Trigonal KLi3AgNBr2 from first principles

KLi3AgNBr2 was derived from NaLi4NBr2 (R-3m; itself a constructed crystal) by replacing Na by K, then replacing 25% of the Li by Ag in an ordered pattern.

Method
Structure relaxed by r2SCAN in our DFT code. Also run on that structure: the hybrid HSE06 (our DFT code). Relaxed separately: PBEsol (our DFT code) and the machine-learned potential PET-OMat-S.

Computing times, on virtual CPUs of a shared Intel Xeon server
Method | k-points | One run
r2SCAN (our DFT code) | 11×11×11 | 4.3 min on 2 CPUs
r2SCAN (VASP) | 11×11×11 | not given
PBEsol (our DFT code) | 11×11×11 | 2.8 min on 2 CPUs
r2SCAN+SOC (our DFT code) | 11×11×11 | 5.9 min on 2 CPUs
HSE06 (our DFT code) | 10×10×10 | 2.6 min on 16 CPUs
PET-OMat-S | n/a | 1 s on 1 CPU
One run is the wall time to compute the 8-atom cell from scratch, at fixed geometry with those k-points, plus any analysis of its bands, orbitals and charges, which differs between methods.

A machine-learned potential finds that this structure, once disturbed, distorts and gains at least 98 meV per atom. The formation energy's elemental references include the Br2 molecule.

Properties
Property | Method and value
Band gap (eV) | r2SCAN gives 0.00, HSE06 gives 0.34, PBEsol gives 0.00
Formation energy (eV/atom) | r2SCAN gives −0.932, PBEsol gives −0.835, PET-OMat-S gives −0.847
Volume per atom (Å³) | r2SCAN gives 20.08, PBEsol gives 19.51, PET-OMat-S gives 20.59
Harmonic-mean electron mass (m_e) | HSE06 gives 0.094
Harmonic-mean hole mass (m_e) | HSE06 gives 0.18

It has no band gap in r2SCAN.

Stability
At 0 K, PET-OMat-S finds it unstable against strain.

Structure
The crystal is trigonal (R3m). Its primitive cell in fractional coordinates:
a, b, c = 4.107, 4.107, 11.247 Å; α, β, γ = 100.52°, 100.52°, 60°
Ag 0.17 0.17 0.5101
Li 0.8251 0.8251 0.4752
Li 0.4417 0.4417 0.3251
Li 0.5574 0.5574 0.6722
N 0.4992 0.4992 0.4977
K 0.0015 0.0015 0.0044
Br 0.2703 0.2703 0.811
Br 0.7347 0.7347 0.2042

K has 6 Br at 3.18 to 3.23 Å.